Relaxed structures from a DFT study of Os on Al's site paired with one Al vacancy in Os2Al3 (I4/mmm)

They can include metastable forms and reference structures, such as a clean host or a free molecule. Learned potentials proposed many of the starting structures, and made any amorphous part.

A periodic cell (Al73Os51), relaxed in r2SCAN:
124
Lattice="7.7646 -7.7646 7.086 7.7646 7.7646 7.086 -7.7646 7.7646 7.086" pbc="T T T"
Os 1.538 -1.51 1.526
Os 1.553 1.595 1.486
Al -0.099 0.106 2.692
Os -0.246 2.836 2.733
Al 4.646 -4.636 4.303
Al 4.66 -1.55 4.307
Al 1.513 -1.512 4.282
Al 1.508 1.576 4.336
Al 4.659 1.557 4.314
Al -4.541 4.542 4.251
Al 1.437 4.542 4.251
Al -1.552 4.596 4.347
Al 4.667 4.653 4.304
Os 3.086 0.01 5.546
Os 3.086 -3.079 5.567
Os 0.003 0.002 5.637
Os 3.088 3.113 5.562
Os -0.006 3.094 5.698
Al 4.641 -4.637 7.016
Al 1.559 -1.561 7.093
Al 4.629 -1.52 7.066
Al 1.574 1.542 7.117
Al 4.642 1.548 7.076
Al -4.663 4.674 7.103
Al -1.552 4.688 7.121
Al 1.559 4.674 7.103
Al 4.638 4.667 7.074
Al -4.643 7.736 7.063
Al -1.552 7.746 7.077
Al 1.538 7.736 7.063
Os 3.179 -3.158 8.609
Os 9.246 -3.158 8.61
Os 6.212 -3.125 8.623
Os 3.108 -0.009 8.604
Os 6.212 -0.01 8.582
Os 9.317 -0.009 8.604
Os -3.104 3.107 8.623
Os -0.001 3.107 8.623
Os 3.114 3.114 8.605
Os 6.212 3.1 8.586
Os 9.311 3.114 8.605
Os -3.108 6.219 8.608
Os 0.003 6.219 8.608
Os 6.212 6.245 8.563
Os 3.122 6.254 8.612
Os -3.111 9.315 8.584
Os 0.006 9.315 8.584
Os 3.107 9.36 8.572
Al 4.759 7.871 9.778
Os 4.906 10.6 9.819
Al 4.664 -1.528 9.875
Al 7.761 -1.528 9.875
Al 1.554 1.56 9.873
Al 4.664 1.552 9.855
Al 7.761 1.552 9.855
Al -4.671 4.675 9.869
Al -1.552 4.664 9.873
Al 1.566 4.675 9.869
Al 4.676 4.671 9.854
Al 7.749 4.671 9.854
Al -4.655 7.777 9.863
Al -1.552 7.773 9.859
Al 1.551 7.777 9.863
Al 0.041 -0.035 11.375
Al 3.103 0.006 11.39
Al 6.212 0.003 11.404
Al 9.321 0.006 11.39
Al 12.383 -0.035 11.375
Al 0.014 3.128 11.389
Al 3.108 3.112 11.39
Al 6.212 3.107 11.391
Al 9.317 3.112 11.39
Al 0 6.214 11.393
Al 3.147 6.253 11.368
Al 6.212 6.256 11.395
Al 0.001 9.322 11.4
Al 3.152 9.341 11.422
Al -0.007 12.418 11.39
Al 6.212 9.312 11.57
Os 4.658 -1.577 12.634
Os 7.766 -1.577 12.634
Os 10.831 -1.598 12.62
Os 4.665 4.675 12.638
Os 7.76 4.675 12.638
Os 1.574 7.775 12.632
Os 1.572 10.878 12.648
Os 1.548 1.55 12.673
Os 10.876 1.55 12.673
Os 4.66 1.551 12.652
Os 7.765 1.551 12.652
Os -1.552 4.665 12.702
Os 1.573 4.685 12.654
Os -1.552 7.767 12.651
Os 4.657 7.766 12.723
Os -1.552 10.868 12.663
Os 4.666 10.859 12.785
Al 12.361 -0.068 14.108
Al 0.019 3.128 14.102
Al 3.124 3.131 14.149
Al 9.3 3.131 14.149
Al 6.212 3.115 14.159
Al 0.031 6.245 14.152
Al 3.101 6.203 14.18
Al 6.212 6.205 14.188
Al 0.018 9.313 14.162
Al 3.086 9.307 14.203
Al 0.022 12.432 14.16
Al 6.212 9.289 14.257
Os 4.652 4.654 15.684
Os 7.773 4.654 15.684
Os 4.644 7.747 15.723
Os 7.78 7.746 15.723
Al 3.124 3.108 16.949
Al 6.212 3.096 16.933
Al 9.301 3.108 16.948
Al 3.062 6.164 16.953
Al 6.212 6.208 16.959
Al 9.363 6.164 16.953
Al 3.106 9.325 16.959
Al 6.212 9.304 16.981
Os 6.212 6.214 19.734
Os 9.359 6.166 19.706
Os 6.212 9.294 19.734
Al 7.828 7.697 21.194

A periodic cell (Al73Os51), relaxed in r2SCAN:
124
Lattice="7.7646 -7.7646 7.086 7.7646 7.7646 7.086 -7.7646 7.7646 7.086" pbc="T T T"
Os 1.54 -1.539 1.521
Os -1.581 1.581 1.491
Os 1.539 1.552 1.518
Al -0.017 0.018 2.799
Al 4.659 -4.659 4.313
Al 1.538 -1.537 4.305
Al 4.659 -1.549 4.301
Al -1.638 1.638 4.264
Al 1.547 1.562 4.312
Al 4.659 1.556 4.312
Al -4.573 4.573 4.264
Al -1.637 4.573 4.264
Al 1.547 4.649 4.312
Al 4.659 4.656 4.312
Os 3.107 -3.106 5.575
Os -0.016 0.017 5.554
Os 3.099 0 5.564
Os -0.035 3.106 5.558
Os 3.101 3.106 5.572
Os -3.105 3.106 5.775
Al 7.758 -7.758 7.09
Al 1.56 -1.56 7.09
Al 7.759 -1.56 7.09
Al 4.659 -1.52 7.059
Al -1.515 1.516 7.106
Al 4.66 1.549 7.085
Al 1.546 1.554 7.081
Al -4.695 4.696 7.106
Al -1.515 4.696 7.106
Al 1.546 4.657 7.081
Al 4.659 4.662 7.085
Al 4.659 7.732 7.059
Al -4.657 7.757 7.081
Al -1.554 7.757 7.081
Os 4.66 -4.658 7.259
Os 3.135 -3.135 8.577
Os 6.184 -3.134 8.577
Os 9.303 -3.105 8.604
Os 0.014 -0.014 8.607
Os 3.106 -0.015 8.604
Os 6.213 -0.015 8.604
Os 9.305 -0.013 8.607
Os -3.105 3.106 8.63
Os 0.007 3.106 8.611
Os 3.106 3.106 8.596
Os 6.213 3.106 8.596
Os 9.312 3.106 8.611
Os -3.105 6.217 8.611
Os 0.014 6.225 8.607
Os 3.106 6.227 8.604
Os 6.213 6.227 8.604
Os -3.105 9.317 8.596
Os 0.016 9.317 8.604
Os 3.136 9.347 8.577
Al 7.76 -4.659 9.855
Al 1.572 -1.571 9.885
Al 4.659 -1.558 9.855
Al 7.748 -1.571 9.885
Al -1.545 1.546 9.873
Al 1.561 1.549 9.861
Al 4.659 1.55 9.854
Al 7.758 1.549 9.861
Al -4.665 4.666 9.873
Al -1.545 4.666 9.873
Al 1.561 4.663 9.861
Al 4.659 4.662 9.855
Al 7.758 4.663 9.861
Al -4.662 7.772 9.861
Al -1.548 7.772 9.861
Al 1.572 7.783 9.885
Al 4.659 7.77 9.855
Al 3.192 9.403 11.35
Al 0.017 -0.016 11.392
Al 3.116 -0.007 11.398
Al 6.203 -0.007 11.398
Al 9.302 -0.016 11.392
Al 12.424 -0.004 11.387
Al 0.005 3.106 11.387
Al 3.11 3.106 11.398
Al 6.209 3.106 11.398
Al 9.314 3.106 11.387
Al 0.017 6.228 11.391
Al 3.116 6.218 11.398
Al 6.203 6.218 11.398
Al 0.007 9.327 11.398
Al 0.007 12.414 11.398
Os 1.571 -1.57 12.64
Os 4.66 -1.589 12.644
Os 7.748 -1.57 12.64
Os 10.864 -1.553 12.65
Os 1.553 1.545 12.65
Os 7.766 1.545 12.65
Os 1.553 4.666 12.65
Os 7.766 4.666 12.65
Os -1.545 7.764 12.65
Os 1.571 7.782 12.64
Os 4.659 7.8 12.644
Os 1.589 10.87 12.644
Os 4.659 1.548 12.658
Os -1.553 1.553 12.661
Os 10.871 1.553 12.661
Os -1.552 4.658 12.66
Os 4.659 4.664 12.658
Os -1.547 10.87 12.658
Al 0.033 3.106 14.145
Al 9.286 3.106 14.145
Al 9.325 0.007 14.176
Al 3.103 3.106 14.171
Al 6.216 3.106 14.171
Al 3.108 6.219 14.167
Al 6.211 6.219 14.167
Al 0.008 9.319 14.167
Al 3.07 9.281 14.192
Al 0.008 12.422 14.167
Os 4.659 4.659 15.682
Os 7.78 4.66 15.69
Os 4.659 7.759 15.697
Al 3.104 3.106 16.94
Al 6.215 3.106 16.941
Al 9.324 3.106 16.942
Al 3.102 6.204 16.947
Al 6.216 6.204 16.947
Al 3.099 9.31 16.959
Os 6.22 6.212 19.736

A periodic cell (Al73Os51), relaxed in r2SCAN:
124
Lattice="7.7646 -7.7646 7.086 7.7646 7.7646 7.086 -7.7646 7.7646 7.086" pbc="T T T"
Os 1.534 -1.534 1.537
Os 1.492 1.55 1.528
Al -0.058 0.058 2.835
Al -0.083 3.019 2.838
Os -2.853 2.853 3.003
Al 4.647 -4.647 4.3
Al 4.656 -1.555 4.308
Al 1.519 -1.519 4.319
Al 1.548 1.543 4.337
Al 4.657 1.555 4.309
Al -4.637 4.637 4.291
Al 1.511 4.627 4.31
Al -1.504 4.726 4.327
Al 4.657 4.653 4.305
Os -3.049 3.049 5.436
Os 3.088 -3.088 5.586
Os -0.046 0.046 5.588
Os 3.11 0 5.575
Os -0.06 3.055 5.569
Os 3.099 3.108 5.566
Al 4.638 -4.638 7.032
Al -7.702 7.702 7.037
Al 4.655 -1.568 7.089
Al 1.539 -1.539 7.071
Al -1.554 1.554 7.089
Al 1.565 1.557 7.091
Al 4.656 1.555 7.084
Al 7.763 1.558 7.087
Al 1.539 4.642 7.074
Al -4.669 4.668 7.088
Al -1.541 4.675 7.094
Al 4.66 4.676 7.09
Al 7.759 4.675 7.093
Al -4.675 7.77 7.093
Al -1.558 7.765 7.087
Os 6.228 -6.229 8.41
Os 6.172 -3.158 8.635
Os 9.276 -3.128 8.624
Os 0.019 -0.02 8.609
Os 3.105 -0.018 8.595
Os 6.211 -0.013 8.596
Os 9.314 -0.004 8.592
Os -3.116 3.116 8.57
Os 0.01 3.116 8.601
Os 3.11 3.114 8.6
Os 6.207 3.114 8.601
Os 9.314 3.115 8.596
Os -3.115 6.215 8.596
Os 0.003 6.215 8.592
Os 3.128 6.253 8.624
Os 6.214 6.273 8.614
Os -3.114 9.322 8.601
Os 0.013 9.318 8.596
Os 3.157 9.357 8.635
Os 3.207 -3.207 8.69
Al 7.775 -1.538 9.85
Al 1.538 7.754 9.849
Al 1.582 -1.582 9.857
Al 4.657 -1.523 9.882
Al -1.55 1.55 9.853
Al 4.657 1.55 9.856
Al 1.555 1.556 9.858
Al 7.764 1.556 9.855
Al -4.678 4.678 9.86
Al -1.555 4.663 9.852
Al 1.57 4.679 9.861
Al 4.666 4.675 9.862
Al 7.756 4.669 9.863
Al -4.669 7.773 9.862
Al -1.557 7.765 9.855
Al 4.745 7.848 9.924
Al 0.003 -0.004 11.375
Al 3.1 0.006 11.4
Al 6.219 0.005 11.404
Al 9.321 0.008 11.39
Al 12.416 0.001 11.38
Al -0.001 3.113 11.38
Al 3.112 3.107 11.391
Al 6.209 3.107 11.396
Al 9.32 3.109 11.394
Al -0.008 6.208 11.39
Al 6.221 6.217 11.423
Al 3.138 6.253 11.396
Al -0.005 9.31 11.404
Al 3.038 9.268 11.414
Al -0.006 12.429 11.4
Os 1.571 -1.571 12.64
Os 10.856 -1.568 12.644
Os -1.557 1.556 12.637
Os 1.556 1.556 12.646
Os 1.568 4.673 12.644
Os 4.655 -1.566 12.66
Os 7.775 -1.54 12.665
Os 4.659 1.55 12.659
Os 7.764 1.556 12.658
Os 10.862 1.551 12.664
Os -1.552 4.667 12.664
Os 4.657 4.665 12.652
Os 7.765 4.655 12.661
Os -1.556 7.765 12.658
Os 1.54 7.754 12.665
Os 4.709 7.824 12.655
Os -1.551 10.87 12.658
Os 1.566 10.874 12.66
Al 12.383 -0.032 14.14
Al 0.031 3.147 14.14
Al 9.33 0 14.166
Al 3.088 3.104 14.176
Al 6.209 3.108 14.17
Al 9.332 3.109 14.175
Al 0 6.199 14.166
Al 3.122 6.225 14.16
Al 6.207 6.2 14.177
Al 3.089 9.305 14.181
Os 4.65 4.654 15.685
Os 7.782 4.66 15.681
Os 4.648 7.755 15.687
Al 3.089 3.098 16.948
Al 6.215 3.107 16.942
Al 3.085 6.194 16.947
Al 6.208 6.21 16.944
Al 3.102 9.319 16.938
Al 9.288 3.108 16.968
Os 6.209 6.208 19.732

A periodic cell (Al73Os51), relaxed in r2SCAN:
124
Lattice="7.7646 -7.7646 7.086 7.7646 7.7646 7.086 -7.7646 7.7646 7.086" pbc="T T T"
Os -1.496 1.59 1.54
Os 1.446 1.596 1.504
Al 0.025 -0.025 2.774
Al 1.559 -1.559 4.309
Al 4.635 -1.538 4.3
Al -1.416 1.621 4.312
Al 1.46 1.644 4.275
Al 4.641 1.567 4.3
Al -1.415 4.59 4.313
Al 1.459 4.567 4.275
Al 4.642 4.645 4.3
Os 3.084 0.023 5.544
Os -3.06 3.106 5.526
Os 3.102 -3.099 5.588
Os 0.011 0.021 5.568
Os 3.063 3.106 5.561
Os 0.003 3.105 5.814
Al 4.66 -4.659 7.007
Al 1.551 -1.536 7.071
Al 4.663 -1.549 7.076
Al 1.603 1.503 7.114
Al 4.644 1.55 7.079
Al 7.759 1.548 7.082
Al -4.644 4.657 7.083
Al -1.593 4.715 7.119
Al 1.603 4.708 7.114
Al 4.644 4.662 7.079
Al 7.759 4.664 7.082
Al 1.552 7.747 7.071
Al -1.555 7.75 7.082
Os 6.27 -3.143 8.626
Os 9.211 -3.15 8.59
Os 3.119 -0.033 8.613
Os 6.215 -0.025 8.598
Os 9.321 0.007 8.596
Os -3.106 3.106 8.586
Os -0.002 3.106 8.63
Os 3.115 3.106 8.615
Os 6.209 3.106 8.595
Os 9.312 3.106 8.588
Os -3.127 6.232 8.608
Os 0.002 6.22 8.613
Os 3.119 6.245 8.613
Os 6.215 6.236 8.598
Os 9.321 6.205 8.596
Os -3.116 9.322 8.599
Os 0.012 9.315 8.591
Os 3.13 9.346 8.615
Os 4.801 -4.659 9.873
Al 4.69 -1.567 9.895
Al 7.79 -1.528 9.86
Al 1.557 1.548 9.877
Al 4.667 1.544 9.86
Al 7.762 1.553 9.855
Al -1.56 4.671 9.872
Al 1.557 4.663 9.877
Al 4.667 4.667 9.86
Al 7.762 4.659 9.855
Al -4.713 7.814 9.857
Al -1.56 7.772 9.861
Al 1.55 7.769 9.863
Al 4.69 7.778 9.895
Al 3.116 -0.014 11.394
Al 6.225 -0.004 11.403
Al 9.324 0.006 11.395
Al 12.4 -0.015 11.386
Al -0.007 3.106 11.384
Al 3.115 3.106 11.392
Al 6.208 3.106 11.4
Al 9.321 3.106 11.399
Al 12.422 3.106 11.389
Al -0.002 6.22 11.388
Al 3.116 6.225 11.394
Al 6.225 6.215 11.403
Al -0.008 9.313 11.401
Al 3.106 9.325 11.396
Al -0.008 12.428 11.401
Al 3.106 12.416 11.396
Os 1.565 -1.565 12.649
Os 4.678 -1.578 12.633
Os 10.849 -1.576 12.63
Os 1.562 1.543 12.64
Os 1.562 4.669 12.64
Os 1.565 7.777 12.649
Os 4.678 7.789 12.633
Os 7.776 -1.574 12.654
Os 4.66 1.542 12.656
Os 7.764 1.55 12.656
Os 10.867 1.546 12.674
Os -1.557 4.675 12.664
Os 4.66 4.67 12.656
Os 7.764 4.662 12.656
Os -1.566 7.772 12.651
Os -1.559 10.87 12.652
Os 1.562 10.87 12.655
Al -0.001 3.105 14.13
Al 0.025 6.257 14.132
Al 0.025 15.484 14.132
Al 3.079 0.02 14.181
Al 12.428 -0.005 14.162
Al 3.101 3.106 14.165
Al 6.206 3.106 14.168
Al 9.309 3.106 14.157
Al 3.079 6.191 14.181
Al 6.21 6.225 14.168
Al 3.121 9.319 14.169
Al 6.172 9.26 14.205
Os 10.895 4.63 15.701
Os 4.649 4.654 15.685
Os 7.777 4.661 15.677
Os 4.638 7.743 15.694
Os 7.766 7.756 15.699
Al 3.072 3.106 16.916
Al 6.212 3.106 16.938
Al 3.051 6.162 16.943
Al 6.204 6.204 16.947
Al 9.314 6.207 16.949
Al 3.103 9.322 16.942
Al 3.103 12.418 16.942
Al 9.291 3.106 16.959
Al 6.204 9.305 16.959
Al 7.762 7.756 18.474
Os 6.199 6.204 19.737
Os 6.208 9.301 19.75

A periodic cell (Al73Os51), relaxed in r2SCAN:
124
Lattice="7.7646 -7.7646 7.086 7.7646 7.7646 7.086 -7.7646 7.7646 7.086" pbc="T T T"
Os 1.555 -1.555 1.505
Os -1.524 1.546 1.495
Os 1.458 1.619 1.512
Al 0.018 -0.019 2.776
Al 1.551 -1.551 4.309
Al 4.63 -1.526 4.285
Al -1.436 1.627 4.261
Al 4.648 1.559 4.303
Al 1.452 1.654 4.277
Al -1.436 4.584 4.261
Al 1.452 4.557 4.277
Al -4.652 4.653 4.309
Al 4.648 4.652 4.303
Os 3.082 0.019 5.542
Os -3.053 3.105 5.541
Os 3.119 -3.114 5.578
Os 0.009 0.024 5.569
Os 3.072 3.105 5.558
Os -0.005 3.105 5.806
Os 4.738 -4.659 7.127
Al 7.736 -4.659 7.063
Al 1.565 -1.55 7.082
Al 4.66 -1.54 7.084
Al 1.609 1.51 7.109
Al 4.647 1.553 7.081
Al 7.752 1.551 7.083
Al -4.632 4.65 7.077
Al -1.603 4.714 7.107
Al 1.608 4.701 7.109
Al 4.647 4.658 7.081
Al 7.752 4.66 7.083
Al -1.555 7.754 7.082
Al 1.565 7.76 7.082
Al 4.66 7.751 7.084
Os 9.222 -3.173 8.598
Os 3.127 -3.122 8.598
Os 6.24 -3.1 8.581
Os 3.117 -0.023 8.618
Os 6.215 -0.008 8.605
Os 9.319 0.001 8.591
Os -3.104 3.105 8.614
Os -0.001 3.105 8.622
Os 3.113 3.105 8.616
Os 6.215 3.105 8.598
Os 9.317 3.105 8.594
Os -3.128 6.234 8.613
Os 0.007 6.224 8.605
Os 3.117 6.234 8.618
Os 6.215 6.218 8.605
Os -3.111 9.318 8.602
Os 0.009 9.319 8.598
Os 3.127 9.333 8.598
Al 4.698 -4.659 9.867
Al 4.692 -1.574 9.887
Al 7.782 -1.535 9.862
Al 1.558 1.547 9.872
Al 4.667 1.548 9.865
Al 7.764 1.55 9.856
Al -1.55 4.679 9.871
Al 1.558 4.664 9.872
Al 4.667 4.662 9.865
Al 7.764 4.661 9.856
Al -4.719 7.821 9.856
Al -1.552 7.773 9.859
Al 1.555 7.773 9.869
Al 4.692 7.785 9.887
Al 3.118 -0.014 11.398
Al 6.223 -0.004 11.402
Al 9.316 -0.003 11.395
Al 12.395 -0.028 11.371
Al 0.007 3.105 11.369
Al 3.11 3.105 11.395
Al 6.213 3.105 11.403
Al 9.315 3.105 11.392
Al 12.418 3.105 11.377
Al 0.015 6.233 11.382
Al 3.118 6.225 11.398
Al 6.223 6.214 11.402
Al -0.001 9.316 11.404
Al 3.112 9.322 11.395
Al -0.001 12.424 11.404
Os 4.68 -1.572 12.63
Os 10.846 -1.573 12.628
Os 1.55 1.543 12.643
Os -1.567 4.667 12.632
Os 1.55 4.668 12.642
Os -1.561 7.758 12.648
Os 4.68 7.783 12.63
Os 1.561 -1.559 12.666
Os 7.774 -1.578 12.655
Os 4.661 1.544 12.658
Os 7.773 1.548 12.658
Os 10.884 1.56 12.664
Os 4.661 4.666 12.658
Os 7.773 4.663 12.658
Os 1.561 7.77 12.666
Os -1.559 10.87 12.653
Os 1.562 10.87 12.658
Al 3.083 0.031 14.183
Al 3.121 3.105 14.161
Al 6.206 3.105 14.172
Al 9.312 3.105 14.167
Al 0.004 6.234 14.157
Al 3.083 6.179 14.183
Al 6.21 6.221 14.168
Al 3.133 9.325 14.163
Al 6.162 9.262 14.193
Al 0.004 15.506 14.157
Os 4.654 4.658 15.688
Os 7.773 4.656 15.684
Os 4.637 7.742 15.699
Os 7.772 7.751 15.691
Al 3.088 3.105 16.927
Al 6.212 3.105 16.945
Al 3.045 6.154 16.942
Al 6.213 6.202 16.945
Al 3.096 9.314 16.944
Al 3.096 12.426 16.944
Al 9.315 3.105 16.956
Al 9.319 6.202 16.955
Al 6.215 9.296 16.957
Al 7.779 7.743 18.469
Os 6.204 6.217 19.734
Os 6.197 9.308 19.718

A periodic cell (Al73Os51), relaxed in r2SCAN:
124
Lattice="7.7646 -7.7646 7.086 7.7646 7.7646 7.086 -7.7646 7.7646 7.086" pbc="T T T"
Os 1.521 -1.482 1.53
Os 1.547 1.618 1.5
Al -0.149 0.15 2.671
Os -0.25 2.841 2.759
Al 4.647 -4.641 4.268
Al 1.511 -1.504 4.288
Al 4.646 -1.537 4.293
Al 1.499 1.577 4.341
Al 4.662 1.554 4.316
Al 1.435 4.538 4.251
Al -4.608 4.608 4.285
Al -1.522 4.611 4.349
Al 4.668 4.666 4.308
Al -1.524 1.56 4.485
Os 3.138 -3.133 5.602
Os 3.081 0.005 5.551
Os 3.089 3.113 5.552
Os 0.013 -0.005 5.671
Os -3.1 3.108 5.658
Os -0.003 3.098 5.712
Os 4.733 -4.721 7.11
Al 1.585 -1.58 7.103
Al 4.625 -1.508 7.065
Al 4.644 1.55 7.08
Al 1.591 1.553 7.121
Al -4.668 4.676 7.102
Al -1.561 4.687 7.123
Al 1.57 4.665 7.098
Al 4.638 4.664 7.074
Al -1.556 7.755 7.077
Os 9.259 -3.152 8.59
Os 3.161 -3.138 8.626
Os 6.226 -3.146 8.555
Os 3.109 -0.011 8.616
Os 6.211 -0.028 8.591
Os 9.313 -0.008 8.588
Os -0.004 3.103 8.629
Os 3.117 3.107 8.607
Os 6.213 3.1 8.592
Os 9.31 3.117 8.602
Os -3.115 6.22 8.613
Os 0.007 6.227 8.596
Os 3.114 6.232 8.603
Os 6.208 6.231 8.572
Os -3.107 9.317 8.588
Os 0.012 9.317 8.593
Os 3.143 9.346 8.558
Al 4.812 -4.806 9.785
Al 7.759 1.546 9.849
Al 4.688 7.785 9.82
Al 1.575 -1.575 9.878
Al 4.669 -1.549 9.881
Al 7.777 -1.533 9.866
Al 4.667 1.548 9.862
Al 1.557 1.554 9.868
Al -4.69 4.689 9.859
Al -1.541 4.682 9.873
Al 1.564 4.669 9.856
Al 4.67 4.664 9.864
Al 7.754 4.673 9.853
Al -4.662 7.791 9.865
Al -1.55 7.774 9.855
Al 1.559 7.779 9.863
Al 0.032 -0.028 11.371
Al 3.104 0.003 11.396
Al 6.217 -0.006 11.403
Al 9.31 -0.005 11.384
Al 12.386 -0.037 11.365
Al 0.021 3.123 11.369
Al 3.101 3.105 11.394
Al 6.221 3.106 11.393
Al 9.307 3.114 11.384
Al 0.018 6.229 11.379
Al 3.122 6.229 11.382
Al 6.23 6.248 11.395
Al 0.001 9.321 11.399
Al 3.135 9.329 11.399
Al -0.006 12.422 11.397
Os 1.573 -1.575 12.646
Os 4.668 -1.576 12.638
Os 7.777 -1.572 12.647
Os 10.836 -1.579 12.623
Os 4.661 1.551 12.647
Os 10.869 1.557 12.641
Os -1.556 4.675 12.641
Os 4.668 4.67 12.634
Os 7.774 4.676 12.643
Os -1.551 7.762 12.649
Os 1.566 7.771 12.644
Os 1.567 10.872 12.648
Os 1.53 1.55 12.683
Os 7.77 1.548 12.654
Os 1.561 4.677 12.657
Os 4.664 7.769 12.666
Os -1.554 10.873 12.661
Al 12.396 -0.013 14.145
Al -0.018 3.108 14.112
Al 0.012 6.23 14.149
Al 3.133 -0.018 14.151
Al 9.325 -0.006 14.159
Al 3.133 3.128 14.15
Al 6.212 3.115 14.162
Al 9.29 3.128 14.161
Al 3.109 6.203 14.172
Al 6.201 6.198 14.183
Al 0.003 9.317 14.163
Al 3.101 9.315 14.185
Al 6.191 9.298 14.247
Al 0.016 12.426 14.162
Os 4.658 4.658 15.684
Os 7.779 4.657 15.693
Os 7.777 7.749 15.709
Os 4.643 7.75 15.707
Os 4.652 10.875 15.731
Al 6.214 3.102 16.939
Al 3.059 6.164 16.943
Al 6.215 6.209 16.949
Al 3.135 3.116 16.953
Al 9.316 3.099 16.956
Al 3.086 9.312 16.951
Al 6.217 9.294 16.965
Os 6.209 6.234 19.74
Os 6.185 9.326 19.737
Al 7.791 7.725 21.205

A periodic cell (Al73Os51), relaxed in r2SCAN:
124
Lattice="7.7646 -7.7646 7.086 7.7646 7.7646 7.086 -7.7646 7.7646 7.086" pbc="T T T"
Os 1.513 1.55 1.481
Os -1.544 1.554 1.501
Al 4.67 -4.659 4.296
Al 1.559 -1.56 4.308
Al 4.663 -1.557 4.301
Al -1.529 1.544 4.306
Al 1.541 1.56 4.308
Al 4.651 1.556 4.301
Al -1.529 4.667 4.306
Al 1.541 4.651 4.308
Al 4.651 4.655 4.301
Os 0.008 -0.007 5.573
Os 3.101 -0.003 5.559
Os -3.092 3.105 5.557
Os -0.001 3.105 5.577
Os 3.098 3.105 5.563
Os 4.787 -4.659 7.085
Al 1.566 -1.56 7.085
Al 4.637 -1.528 7.085
Al 7.751 -1.538 7.085
Al 1.562 1.552 7.085
Al 4.653 1.557 7.085
Al 7.749 1.553 7.085
Al -4.643 4.645 7.085
Al -1.556 4.667 7.085
Al 1.562 4.658 7.085
Al 4.653 4.654 7.085
Al 7.749 4.658 7.085
Al 4.637 7.739 7.085
Al 7.752 7.749 7.085
Al -4.642 7.761 7.085
Al -1.557 7.762 7.085
Os 6.22 -3.108 8.587
Os 9.278 -3.103 8.566
Os 0.008 -0.007 8.597
Os 3.101 -0.004 8.611
Os 6.207 -0.003 8.607
Os 9.321 0.014 8.589
Os -3.092 3.105 8.613
Os -0.001 3.105 8.593
Os 3.098 3.105 8.607
Os 6.209 3.105 8.605
Os 9.316 3.105 8.599
Os -3.106 6.21 8.609
Os 0.008 6.218 8.597
Os 3.101 6.214 8.611
Os 6.207 6.213 8.607
Os 9.321 6.197 8.589
Os -3.102 9.317 8.601
Os 0.007 9.316 8.6
Os 3.118 9.335 8.592
Al 7.77 -4.659 9.813
Al -4.682 7.783 9.844
Al 4.67 -4.659 9.874
Al 1.558 -1.56 9.863
Al 4.663 -1.557 9.869
Al 7.785 -1.523 9.866
Al -1.529 1.544 9.864
Al 1.541 1.56 9.863
Al 4.651 1.556 9.87
Al 7.761 1.551 9.857
Al -1.529 4.667 9.864
Al 1.541 4.651 9.862
Al 4.651 4.655 9.87
Al 7.761 4.66 9.857
Al 7.785 7.734 9.867
Al -1.553 7.765 9.859
Al 1.558 7.77 9.863
Al 4.663 7.768 9.869
Al 3.082 0.018 11.412
Al 6.211 0 11.398
Al 9.323 0.006 11.393
Al 12.427 0.003 11.387
Al 0.006 3.105 11.444
Al 3.087 3.106 11.421
Al 6.215 3.105 11.397
Al 9.312 3.105 11.389
Al 0.021 6.241 11.39
Al 3.082 6.193 11.412
Al 6.211 6.21 11.398
Al -0.003 9.316 11.399
Al 3.104 9.318 11.395
Al -0.003 12.425 11.399
Al 3.104 12.422 11.395
Os 4.658 -1.555 12.647
Os 10.865 -1.55 12.645
Os -1.558 7.762 12.65
Os 4.658 7.766 12.647
Os 7.773 -1.547 12.659
Os 1.513 1.549 12.689
Os -1.544 1.554 12.669
Os 4.663 1.552 12.655
Os 7.772 1.551 12.657
Os 10.883 1.571 12.664
Os 10.883 4.64 12.664
Os -1.544 4.656 12.669
Os 1.513 4.661 12.69
Os 4.663 4.659 12.655
Os 7.772 4.66 12.657
Os 1.556 7.778 12.667
Os -1.556 10.87 12.651
Os 1.552 10.87 12.657
Al 9.331 0.006 14.171
Al 3.109 3.105 14.171
Al 6.209 3.105 14.171
Al 9.31 3.105 14.171
Al 3.123 6.215 14.171
Al 6.207 6.213 14.171
Al 3.121 9.33 14.171
Al 6.209 9.309 14.171
Os 10.883 4.64 15.679
Os 4.663 4.658 15.687
Os 7.772 4.66 15.685
Os 4.658 7.766 15.695
Al 3.087 3.105 16.922
Al 6.215 3.105 16.945
Al 3.082 6.193 16.93
Al 6.211 6.21 16.945
Al 3.103 9.318 16.947
Al 3.104 12.422 16.947
Al 9.312 3.105 16.954
Al 7.785 7.734 18.476
Os 6.207 6.214 19.736
Os 9.321 6.197 19.753
